Relaxed structures from a DFT study of an O vacancy holding one H in amorphous In-Ga-Zn oxide (In:Ga:Zn = 3:1:1)

They can include metastable forms and reference structures, such as a clean host or a free molecule. Learned potentials proposed many of the starting structures, and made any amorphous part.

A periodic cell (Ga14HIn42O97Zn14, charge -1), relaxed in HSE06:
168
Lattice="13.0419 0 0 0 13.0419 0 0 0 13.0419" pbc="T T T"
In 4.754 0.683 0.038
O 3.053 4.166 0.082
O 1.739 6.841 0.194
In 7.822 12.596 0.191
In 6.912 9.608 0.383
O 9.789 12.299 0.521
In 5.033 4.399 0.741
O 9.132 9.477 0.682
O 11.286 1.463 0.789
O 5.047 6.505 0.782
In 3.342 8.153 0.846
O 7.538 4.422 0.926
In 12.969 6.002 0.922
O 11.334 4.538 1.02
O 1.406 2.304 1.181
O 5.639 2.418 1.191
O 6.404 11.494 1.219
Ga 9.479 4.835 1.337
In 1.469 11.278 1.337
In 12.513 2.864 1.703
O 8.092 1.024 1.841
In 6.952 6.781 1.846
O 3.814 0.477 1.863
Zn 2.342 3.946 1.941
Ga 7.461 2.809 2.004
O 9.137 6.532 2.071
In 9.869 10.748 2.088
O 3.241 10.432 2.177
O 6.796 8.776 2.394
O 9.304 3.363 2.51
O 0.61 4.56 2.48
In 4.817 11.755 2.478
Zn 2.077 1.098 2.633
In 10.12 1.134 2.573
O 0.738 12.902 2.569
O 4.044 4.257 2.712
O 12.842 7.061 2.753
O 3.277 7.536 2.78
O 0.309 10.347 2.879
In 4.726 2.061 3.252
O 10.862 12.247 3.262
O 10.495 9.206 3.391
O 8.304 11.343 3.443
Zn 7.489 0.18 3.611
O 11.657 2.308 3.556
O 6.301 5.885 3.595
Zn 9.693 7.485 3.583
O 6.619 2.779 3.67
In 12.471 8.805 3.747
O 5.616 0.136 3.85
Ga 0.1 5.652 3.885
In 4.211 5.994 3.947
In 3.441 9.26 3.899
O 2.894 1.915 4.132
In 12.823 12.019 4.074
In 7.106 9.778 4.193
Zn 10.358 3.751 4.318
O 5.111 10.518 4.261
O 9.075 0.827 4.595
O 11.538 5.3 4.677
In 6.686 4.343 5.013
O 1.533 5.751 5.075
In 9.785 11.885 5.185
O 8.708 4.016 5.346
O 3.743 7.588 5.314
O 1.978 9.688 5.314
Zn 12.45 1.982 5.352
O 9.567 7.359 5.496
Zn 4.991 12.151 5.465
O 4.735 4.721 5.593
O 12.797 7.929 5.572
O 0.402 0.272 5.739
O 6.76 8.399 5.696
O 11.751 11.325 5.822
O 3.128 12.414 5.83
O 0.956 2.867 6.012
O 8.453 10.49 5.971
In 2.399 1.307 6.14
In 1.783 7.701 6.068
Zn 8.741 5.749 6.217
O 10.949 2.675 6.335
In 11.402 6.665 6.364
Zn 5.031 8.462 6.439
In 9.023 1.885 6.462
Ga 1.232 4.566 6.464
Zn 8.482 8.665 6.601
Ga 2.629 10.858 6.611
O 4.272 2.173 6.712
O 6.18 12.771 6.791
O 7.088 2.453 7.025
O 7.084 5.511 7.137
Ga 12.865 12.157 7.091
Ga 4.244 3.985 7.183
O 4.242 10.172 7.172
O 9.325 12.884 7.176
Zn 7.656 11.684 7.295
O 12.81 5.28 7.399
Ga 5.69 1.318 7.496
O 10.103 5.511 7.582
O 2.536 4.399 7.711
O 1.178 11.059 7.732
In 11.257 3.788 8.122
O 1.757 7.369 8.068
O 4.716 7.67 8.238
O 2.156 1.138 8.409
O 8.388 8.05 8.418
In 7.444 3.913 8.512
O 11.446 7.818 8.489
O 9.406 2.821 8.65
O 12.138 12.897 8.613
O 5.28 4.133 8.695
In 6.595 6.898 8.659
Zn 1.723 2.984 8.9
O 6.969 10.844 8.904
In 13.033 6.556 9.061
In 5.014 9.854 9.1
In 10.125 12.532 9.106
O 12.771 2.808 9.181
O 5.26 1.1 9.3
In 9.739 6.613 9.368
Ga 3.099 7.543 9.353
O 10.011 10.512 9.357
Zn 1.381 10.354 9.551
In 3.297 0.189 9.838
Ga 11.21 9.211 9.764
Ga 12.542 1.158 9.916
O 7.904 5.638 9.876
O 3.071 9.317 9.91
O 8.418 0.294 9.962
O 11.387 5.345 9.958
In 8.178 9.573 10.132
O 6.34 8.403 10.226
O 4.632 11.591 10.239
Ga 8.982 2.026 10.331
In 6.534 12.49 10.315
O 7.243 2.912 10.374
O 12.897 9.422 10.364
In 4.923 3.097 10.468
O 2.632 3.713 10.474
O 1.23 6.916 10.583
O 10.829 0.921 10.737
O 3.879 6.602 10.747
O 2.003 11.79 10.734
O 9.866 8.268 10.801
O 0.686 1.096 11.338
O 3.697 1.569 11.527
In 2.325 5.488 11.649
O 9.572 3.175 11.656
O 7.498 10.873 11.708
In 11.262 4.405 11.823
In 7.828 4.487 11.75
O 5.7 4.645 11.775
In 5.566 7.19 11.83
Zn 3.542 10.509 11.754
In 0.572 8.353 12.027
O 12.165 11.884 11.97
O 6.541 0.603 12.072
Ga 0.874 12.359 12.11
In 1.831 2.641 12.165
O 0.295 4.375 12.309
Ga 11.088 0.149 12.546
O 9.545 5.629 12.525
O 4.839 9.077 12.7
H 4.082 11.956 12.756
O 7.421 7.534 12.851
O 11.906 7.484 12.888
In 9.733 7.701 12.903
O 2.027 9.547 12.87

A periodic cell (Ga14HIn42O97Zn14, charge +1), relaxed in r2SCAN:
168
Lattice="13.0419 0 0 0 13.0419 0 0 0 13.0419" pbc="T T T"
O 3.079 4.198 0.117
In 8.064 12.521 0.099
O 1.651 6.929 0.245
In 6.863 9.664 0.261
O 10.028 12.203 0.458
H 3.011 12.733 0.601
O 9.059 9.495 0.719
O 11.381 1.489 0.783
In 5.065 4.478 0.8
O 4.995 6.58 0.813
O 6.204 11.706 0.819
O 7.491 4.387 0.92
In 3.334 8.142 0.903
O 11.302 4.615 1.031
In 12.869 6.148 1.024
O 3.676 0.102 1.248
O 1.425 2.294 1.258
O 5.6 2.44 1.289
Ga 9.434 4.873 1.331
In 1.254 10.884 1.35
O 8.114 1.021 1.741
In 12.515 2.976 1.698
In 6.884 6.912 1.884
Ga 7.509 2.805 2.016
Zn 2.324 3.987 1.965
O 9.066 6.569 2.061
O 3.25 10.15 2.055
In 10.061 10.707 2.053
O 6.549 8.935 2.294
In 4.802 11.571 2.318
Zn 2.131 0.979 2.445
In 10.119 1.195 2.534
O 9.319 3.384 2.501
O 0.615 4.669 2.475
O 12.729 10.303 2.606
O 4.04 4.245 2.728
O 3.156 7.406 2.833
O 1.421 12.361 2.81
O 12.692 7.172 2.887
O 10.879 12.356 3.237
O 8.28 11.402 3.259
In 4.764 2.248 3.384
O 5.475 0.165 3.531
Zn 7.421 0.182 3.521
O 11.684 2.318 3.551
O 6.253 5.895 3.589
Zn 9.674 7.43 3.604
O 10.273 9.241 3.567
O 6.708 2.769 3.71
Ga 0.102 5.725 3.923
In 3.532 9.149 3.899
In 12.821 12.051 3.928
O 2.89 1.817 3.964
In 4.147 5.948 4.013
In 12.281 8.912 4.004
In 7.171 9.828 4.118
O 5.114 10.546 4.189
Zn 10.388 3.739 4.351
O 9.003 0.834 4.53
O 11.579 5.247 4.733
In 6.718 4.387 5.037
O 1.563 5.748 5.094
In 9.779 11.901 5.112
O 1.978 9.681 5.202
Zn 4.976 12.211 5.265
Zn 12.393 1.95 5.375
O 8.74 3.996 5.358
O 3.789 7.564 5.384
O 4.677 4.5 5.513
O 9.595 7.31 5.517
O 0.377 0.227 5.625
O 6.791 8.381 5.577
O 11.796 11.148 5.627
O 12.792 7.922 5.704
In 2.332 1.265 5.94
O 0.961 2.836 5.901
O 8.448 10.487 5.876
O 3.183 12.431 5.897
In 1.798 7.708 6.086
Zn 8.754 5.727 6.242
In 8.956 1.852 6.422
O 10.917 2.616 6.363
Ga 1.198 4.525 6.446
In 11.4 6.589 6.427
Zn 5.121 8.483 6.429
O 6.329 12.824 6.429
Zn 8.497 8.66 6.53
Ga 2.666 10.815 6.537
O 4.119 2.045 6.802
O 6.982 2.467 6.949
Ga 12.864 12.001 6.922
O 7.029 5.511 7.058
O 4.271 10.157 7.143
O 9.361 12.853 7.134
Ga 4.185 3.889 7.162
Zn 7.676 11.696 7.218
Ga 5.674 1.201 7.363
O 12.785 5.168 7.419
O 10.067 5.428 7.627
O 1.178 10.94 7.616
O 2.493 4.339 7.712
O 1.743 7.277 8.08
In 11.206 3.678 8.193
O 4.71 7.661 8.208
O 8.387 8.03 8.351
O 12.223 12.849 8.393
In 7.373 3.907 8.456
O 11.451 7.733 8.489
O 9.275 2.777 8.633
In 6.588 6.9 8.629
O 5.217 4.152 8.657
O 1.83 1.083 8.797
O 6.937 10.863 8.807
Zn 1.659 3.049 8.957
O 5.323 0.784 9.128
In 13.026 6.433 9.076
In 5.005 9.868 9.1
In 10.278 12.541 9.095
O 10.012 10.489 9.22
O 12.741 2.748 9.261
Ga 3.113 7.496 9.301
In 9.729 6.56 9.39
Zn 1.31 10.326 9.454
Ga 12.996 0.954 9.723
Ga 11.184 9.177 9.672
O 7.86 5.616 9.838
O 3.023 9.29 9.83
In 3.395 0.17 9.858
O 8.552 0.258 9.955
O 11.366 5.263 9.988
In 8.197 9.558 10.01
O 6.33 8.419 10.204
Ga 8.741 2.027 10.306
In 6.614 12.441 10.279
O 7.078 2.946 10.367
O 12.81 9.553 10.365
In 4.802 3.342 10.515
O 2.623 3.767 10.515
O 4.673 11.512 10.508
O 1.11 6.932 10.641
O 2.003 11.745 10.608
O 3.803 6.582 10.745
O 11.366 0.372 10.789
O 9.846 8.254 10.762
O 0.803 1.092 11.445
O 3.906 1.602 11.523
O 9.541 3.074 11.592
Zn 3.446 10.263 11.588
O 7.602 10.869 11.621
In 7.824 4.497 11.74
In 2.215 5.539 11.736
In 11.274 4.287 11.837
O 5.703 4.806 11.808
In 5.532 7.162 11.8
O 6.882 0.681 11.962
In 0.435 8.401 11.997
In 1.889 2.652 12.221
Ga 1.347 12.494 12.164
O 0.307 4.314 12.386
O 9.512 5.596 12.502
Ga 11.456 0.044 12.633
O 4.755 9.079 12.627
O 7.379 7.554 12.842
O 1.923 9.606 12.812
O 11.805 7.565 12.933
In 9.645 7.718 12.878
In 5.186 0.863 13.035
O 12.832 11.855 12.956

A periodic cell (Ga14HIn42O97Zn14, charge +1), relaxed in HSE06:
168
Lattice="13.0419 0 0 0 13.0419 0 0 0 13.0419" pbc="T T T"
O 3.077 4.203 0.087
In 8.027 12.515 0.106
O 1.662 6.924 0.25
In 6.909 9.627 0.284
O 9.98 12.198 0.483
H 3.06 12.723 0.576
O 9.094 9.47 0.701
O 11.369 1.445 0.82
In 5.044 4.509 0.797
O 5.016 6.587 0.82
O 7.522 4.364 0.895
In 3.324 8.164 0.907
O 6.322 11.576 0.917
O 11.3 4.575 1.001
In 12.883 6.096 0.982
O 3.742 0.097 1.199
O 1.397 2.316 1.214
O 5.594 2.489 1.278
Ga 9.441 4.86 1.321
In 1.292 10.938 1.351
In 12.486 2.939 1.715
O 8.114 1.025 1.758
Zn 2.319 3.976 1.947
In 6.905 6.892 1.88
Ga 7.535 2.813 2.019
O 9.061 6.535 2.071
O 3.27 10.186 2.07
In 9.972 10.708 2.079
O 6.649 8.889 2.329
In 4.836 11.58 2.3
Zn 2.141 0.982 2.355
O 9.33 3.385 2.507
O 0.596 4.625 2.462
In 10.119 1.152 2.552
O 4.028 4.271 2.718
O 12.891 10.276 2.688
O 12.702 7.101 2.841
O 3.198 7.441 2.829
O 1.369 12.425 2.806
O 10.878 12.308 3.247
In 4.782 2.26 3.348
O 8.28 11.386 3.314
O 5.479 0.173 3.516
Zn 7.429 0.174 3.533
O 10.324 9.205 3.512
O 11.662 2.297 3.558
O 6.263 5.889 3.587
Zn 9.658 7.421 3.606
O 6.704 2.791 3.694
O 2.91 1.825 3.875
Ga 0.094 5.678 3.906
In 12.308 8.826 3.918
In 3.514 9.175 3.904
In 4.174 5.968 4
In 12.82 12.013 3.956
In 7.155 9.819 4.147
O 5.118 10.54 4.171
Zn 10.365 3.729 4.348
O 9.016 0.822 4.552
O 11.575 5.233 4.733
In 6.719 4.394 5.03
O 1.539 5.742 5.088
O 2.005 9.666 5.248
In 9.788 11.91 5.152
Zn 4.969 12.21 5.242
Zn 12.387 1.954 5.385
O 8.72 3.988 5.371
O 3.779 7.56 5.37
O 4.692 4.51 5.505
O 9.593 7.292 5.519
O 0.39 0.237 5.627
O 6.782 8.406 5.616
O 12.793 7.907 5.661
O 11.78 11.22 5.679
In 2.345 1.263 5.819
O 0.981 2.839 5.839
O 8.47 10.485 5.889
O 3.173 12.424 5.862
In 1.794 7.692 6.079
Zn 8.76 5.708 6.27
In 8.955 1.845 6.447
O 10.91 2.611 6.382
Ga 1.191 4.515 6.435
In 11.412 6.585 6.409
Zn 5.09 8.486 6.438
O 6.327 12.812 6.403
Zn 8.51 8.657 6.533
Ga 2.667 10.828 6.561
O 4.116 2.017 6.747
O 6.986 2.436 6.98
Ga 12.87 12.051 6.954
Ga 4.176 3.853 7.127
O 7.031 5.503 7.084
O 4.266 10.168 7.174
Zn 7.663 11.69 7.218
O 9.344 12.863 7.171
Ga 5.663 1.175 7.35
O 12.795 5.173 7.423
O 10.099 5.443 7.625
O 1.184 10.984 7.635
O 2.49 4.296 7.682
O 1.761 7.26 8.069
In 11.199 3.685 8.194
O 4.731 7.663 8.221
O 8.398 8.034 8.362
O 12.203 12.871 8.423
In 7.34 3.894 8.467
O 11.463 7.745 8.488
O 9.264 2.803 8.633
O 5.191 4.102 8.636
In 6.611 6.917 8.63
O 6.938 10.856 8.82
O 1.808 1.085 8.879
Zn 1.638 3.04 8.947
O 5.306 0.701 9.09
In 13.028 6.449 9.07
In 5.007 9.875 9.117
In 10.264 12.543 9.128
O 12.714 2.751 9.266
Ga 3.125 7.509 9.293
O 10.012 10.496 9.254
In 9.734 6.566 9.378
Zn 1.306 10.356 9.477
Ga 11.185 9.179 9.677
Ga 12.976 0.964 9.759
O 7.866 5.617 9.829
O 3.028 9.293 9.831
In 3.392 0.167 9.867
O 8.542 0.277 9.992
O 11.367 5.286 9.982
In 8.199 9.562 10.023
O 6.335 8.418 10.207
Ga 8.735 2.051 10.299
In 6.608 12.425 10.281
O 7.07 2.96 10.385
O 12.807 9.548 10.375
In 4.731 3.459 10.519
O 2.571 3.828 10.503
O 4.671 11.504 10.517
O 1.102 6.957 10.635
O 2.007 11.761 10.639
O 3.813 6.584 10.737
O 11.347 0.36 10.816
O 9.848 8.248 10.755
O 0.77 1.111 11.482
O 3.885 1.685 11.457
O 9.547 3.1 11.573
Zn 3.431 10.272 11.601
O 7.602 10.857 11.621
In 7.825 4.51 11.729
In 2.212 5.58 11.73
In 11.259 4.318 11.819
O 5.705 4.83 11.813
In 5.527 7.191 11.81
O 6.81 0.626 11.988
In 0.433 8.409 12.007
In 1.824 2.708 12.186
Ga 1.348 12.52 12.202
O 0.292 4.377 12.356
O 9.514 5.607 12.497
O 4.749 9.069 12.646
Ga 11.436 0.006 12.656
O 7.383 7.548 12.84
O 1.915 9.588 12.842
O 11.822 7.537 12.924
In 9.671 7.711 12.861
In 5.125 1.007 12.974
O 12.818 11.839 12.95

A periodic cell (Ga14HIn42O97Zn14, charge +1), relaxed in r2SCAN:
168
Lattice="13.0419 0 0 0 13.0419 0 0 0 13.0419" pbc="T T T"
In 5.026 0.79 0.078
O 3.027 4.11 0.114
In 8.03 12.556 0.147
O 1.703 6.973 0.17
In 6.899 9.655 0.331
O 0.149 12.409 0.285
O 9.983 12.159 0.601
In 5.01 4.432 0.769
O 5.013 6.54 0.79
O 9.102 9.456 0.756
O 11.22 1.58 0.88
O 7.527 4.371 0.917
In 12.953 6.135 0.945
In 3.354 8.151 0.903
O 11.32 4.64 1.026
O 6.287 11.636 0.967
O 3.547 12.931 1.145
O 1.349 2.219 1.196
O 5.575 2.414 1.306
Ga 9.457 4.862 1.349
In 1.374 10.999 1.365
In 12.492 2.986 1.727
O 8.111 1.023 1.796
In 6.911 6.866 1.854
Ga 7.484 2.802 2.016
Zn 2.32 3.841 1.981
O 9.087 6.557 2.064
O 3.271 10.113 2.063
In 10.039 10.686 2.141
Zn 2.21 0.863 2.273
O 6.606 8.873 2.34
In 4.725 11.64 2.331
O 0.639 4.649 2.444
O 12.731 10.371 2.529
O 9.305 3.405 2.557
In 10.073 1.249 2.69
O 4.028 4.244 2.714
O 12.788 7.173 2.789
O 3.173 7.405 2.822
O 1.554 12.299 2.985
O 10.886 12.394 3.3
In 4.747 2.26 3.421
O 8.308 11.393 3.353
O 5.475 0.19 3.583
Zn 7.412 0.165 3.554
O 11.695 2.365 3.601
O 6.266 5.899 3.571
Zn 9.664 7.436 3.603
O 10.341 9.216 3.599
O 6.704 2.768 3.715
O 2.822 1.843 3.846
Ga 0.127 5.739 3.869
In 12.378 8.903 3.876
In 3.582 9.142 3.894
In 12.839 12.075 3.932
In 4.152 5.947 3.982
In 7.152 9.827 4.149
O 5.123 10.57 4.186
Zn 10.394 3.785 4.402
O 8.98 0.823 4.622
O 11.582 5.314 4.675
In 6.748 4.408 4.994
O 1.587 5.772 5.037
O 2.007 9.697 5.168
In 9.795 11.906 5.183
Zn 5.031 12.218 5.3
Zn 12.444 2.01 5.394
O 8.738 3.999 5.399
O 3.811 7.563 5.37
O 4.72 4.519 5.47
O 9.547 7.322 5.511
O 0.388 0.278 5.649
O 12.811 7.936 5.61
O 6.777 8.409 5.623
O 11.803 11.201 5.663
In 2.372 1.296 5.882
O 1.011 2.894 5.936
O 3.217 12.461 5.855
In 1.81 7.729 6.037
O 8.455 10.511 5.952
Zn 8.717 5.755 6.251
O 10.954 2.674 6.364
Ga 1.215 4.605 6.432
In 11.385 6.638 6.374
In 9.012 1.858 6.51
Zn 5.1 8.481 6.462
Ga 2.685 10.854 6.481
Zn 8.493 8.677 6.559
O 6.308 12.797 6.556
O 4.199 2.082 6.675
Ga 12.874 12.044 6.922
O 7.038 2.416 7.037
Ga 4.25 3.912 7.119
O 7.007 5.518 7.082
O 4.249 10.165 7.17
Zn 7.726 11.731 7.3
O 9.423 12.871 7.268
Ga 5.66 1.216 7.429
O 12.827 5.31 7.404
O 2.586 4.498 7.638
O 10.052 5.428 7.596
O 1.206 10.997 7.573
O 1.764 7.429 8.047
In 11.268 3.786 8.165
O 4.702 7.655 8.225
O 11.298 7.74 8.319
O 8.353 8.057 8.378
O 12.283 12.906 8.45
O 2.054 1.179 8.519
In 7.392 3.918 8.462
O 9.36 2.8 8.648
O 5.232 4.073 8.658
In 6.571 6.911 8.651
Zn 1.805 3.237 8.88
O 6.932 10.931 8.893
In 13.023 6.7 9.047
O 12.889 2.851 9.083
In 5.007 9.883 9.117
O 5.261 0.873 9.217
O 10.02 10.511 9.224
Ga 0.33 1.102 9.314
Ga 3.107 7.451 9.342
Zn 1.413 10.155 9.304
In 10.361 12.542 9.256
In 9.704 6.561 9.356
Ga 11.155 9.152 9.558
O 7.847 5.619 9.854
O 12.933 9.063 9.909
O 3.082 9.248 9.889
In 3.275 0.148 9.967
O 11.406 5.355 9.953
In 8.192 9.583 10.062
O 8.67 0.272 10.178
O 6.328 8.454 10.215
Ga 8.808 2.077 10.303
In 6.586 12.491 10.342
O 7.137 2.923 10.364
In 4.856 3.185 10.499
O 2.675 3.708 10.516
O 4.607 11.541 10.541
O 1.856 11.647 10.528
O 1.266 6.905 10.587
O 3.891 6.518 10.733
O 9.868 8.268 10.733
O 0.936 0.978 11.072
O 11.568 12.813 11.124
Ga 0.329 12.112 11.482
O 3.829 1.55 11.557
O 9.613 3.115 11.581
Zn 3.474 10.259 11.625
In 2.273 5.486 11.724
O 7.6 10.894 11.673
In 11.283 4.412 11.822
In 7.824 4.49 11.756
O 5.698 4.684 11.81
In 5.554 7.174 11.809
H 12.785 10.5 11.773
In 0.486 8.496 11.92
O 6.748 0.666 12.049
In 1.816 2.542 12.165
O 0.313 4.31 12.339
O 9.515 5.616 12.498
O 4.792 9.072 12.651
O 11.876 7.514 12.808
O 7.403 7.555 12.829
O 1.984 9.69 12.839
In 9.704 7.724 12.86
Ga 11.44 0.032 12.987

A periodic cell (Ga14HIn42O97Zn14, charge +1), relaxed in HSE06:
168
Lattice="13.0419 0 0 0 13.0419 0 0 0 13.0419" pbc="T T T"
O 3.041 4.183 0.078
O 0.066 12.195 0.12
In 7.96 12.534 0.175
O 1.692 7.005 0.266
H 12.607 9.493 0.344
In 6.974 9.6 0.34
O 9.895 12.077 0.61
O 9.152 9.384 0.744
In 5.008 4.48 0.781
O 5.038 6.558 0.8
O 11.25 1.402 0.923
O 7.517 4.309 0.899
In 3.37 8.202 0.903
O 11.298 4.5 1.019
In 12.96 6.025 0.958
O 6.359 11.502 1.025
O 3.622 12.962 1.048
O 1.335 2.24 1.094
O 5.545 2.45 1.251
In 1.254 10.851 1.3
Ga 9.444 4.792 1.354
In 12.466 2.878 1.724
O 8.091 0.991 1.798
In 6.939 6.841 1.848
Ga 7.489 2.769 2.002
Zn 2.317 3.829 1.956
Zn 2.214 0.836 2.113
O 9.075 6.465 2.105
O 3.222 10.136 2.08
In 9.943 10.643 2.177
In 4.718 11.628 2.247
O 6.734 8.824 2.362
O 0.608 4.561 2.455
O 9.292 3.343 2.564
In 10.06 1.179 2.699
O 4.017 4.255 2.705
O 12.841 10.311 2.72
O 12.738 7.079 2.775
O 3.246 7.439 2.815
O 1.397 12.351 2.761
In 4.749 2.233 3.326
O 10.873 12.32 3.304
O 8.286 11.373 3.385
O 5.446 0.168 3.515
Zn 7.391 0.141 3.576
O 11.67 2.314 3.596
O 6.282 5.878 3.556
Zn 9.625 7.387 3.624
O 10.327 9.154 3.571
O 2.827 1.812 3.708
O 6.679 2.746 3.682
Ga 0.103 5.663 3.865
In 12.33 8.788 3.865
In 3.526 9.167 3.908
In 12.847 12.039 3.946
In 4.191 5.969 3.965
O 5.109 10.545 4.126
In 7.129 9.815 4.158
Zn 10.386 3.759 4.397
O 8.986 0.806 4.626
O 11.579 5.286 4.717
In 6.763 4.384 4.952
O 1.552 5.782 5.027
In 9.809 11.911 5.205
Zn 5 12.189 5.233
O 2.032 9.677 5.259
Zn 12.439 1.997 5.394
O 8.728 4.021 5.397
O 4.762 4.541 5.449
O 3.79 7.553 5.372
O 9.577 7.318 5.537
O 0.419 0.27 5.626
O 12.815 7.952 5.64
In 2.394 1.294 5.718
O 6.785 8.433 5.654
O 11.795 11.259 5.715
O 1.041 2.888 5.811
O 3.198 12.448 5.822
O 8.483 10.515 5.947
In 1.807 7.701 6.078
Zn 8.725 5.753 6.281
O 10.936 2.669 6.352
Ga 1.207 4.575 6.387
In 11.421 6.659 6.393
Zn 5.081 8.484 6.448
O 6.354 12.804 6.401
In 9.005 1.846 6.511
Ga 2.695 10.861 6.538
O 4.206 2.052 6.59
Zn 8.524 8.692 6.554
Ga 12.899 12.07 6.941
O 7.041 2.42 7.019
Ga 4.259 3.874 7.051
O 7.017 5.526 7.117
O 4.294 10.207 7.169
Ga 5.685 1.183 7.326
Zn 7.706 11.732 7.262
O 9.411 12.884 7.276
O 12.85 5.313 7.378
O 2.608 4.487 7.547
O 10.105 5.515 7.599
O 1.223 11.038 7.632
In 11.225 3.803 8.136
O 1.777 7.382 8.094
O 4.752 7.694 8.239
O 8.413 8.076 8.385
O 12.284 12.99 8.431
In 7.356 3.915 8.466
O 11.484 7.799 8.497
O 2.115 1.264 8.574
O 9.332 2.839 8.615
O 5.2 4.022 8.62
In 6.635 6.953 8.646
O 12.94 2.934 8.884
Zn 1.86 3.299 8.85
O 6.962 10.929 8.878
O 5.336 0.705 9.076
In 0.023 6.537 9.092
In 5.05 9.92 9.103
Ga 0.354 1.212 9.204
O 10.028 10.507 9.236
In 10.361 12.528 9.238
Ga 3.152 7.555 9.32
In 9.751 6.616 9.366
Zn 1.392 10.274 9.436
Ga 11.22 9.218 9.698
O 7.889 5.636 9.839
O 3.105 9.349 9.841
In 3.406 0.187 9.865
O 11.397 5.303 9.91
In 8.224 9.594 10.067
O 8.698 0.317 10.161
O 6.357 8.465 10.212
Ga 8.818 2.122 10.291
In 6.645 12.482 10.321
O 7.119 2.949 10.372
O 12.84 9.644 10.371
In 4.758 3.428 10.522
O 2.623 3.903 10.494
O 4.632 11.559 10.546
O 1.823 11.904 10.482
O 1.136 7.075 10.666
O 3.845 6.623 10.754
O 9.873 8.282 10.769
O 0.699 1.276 11.052
O 11.543 12.7 11.11
O 3.816 1.683 11.416
Ga 0.379 12.495 11.394
O 9.646 3.166 11.534
Zn 3.594 10.26 11.648
In 7.83 4.487 11.737
O 7.617 10.889 11.662
O 5.71 4.795 11.804
In 2.229 5.646 11.752
In 5.573 7.191 11.815
In 11.269 4.586 11.854
O 6.71 0.619 12.043
In 1.761 2.723 12.105
In 0.368 8.493 12.126
O 0.335 4.43 12.317
O 9.443 5.579 12.548
O 11.77 7.035 12.623
O 4.864 9.059 12.686
O 7.42 7.527 12.828
O 2.096 9.727 12.753
In 9.727 7.659 12.866
In 4.966 0.928 12.995
Ga 11.363 12.913 12.974
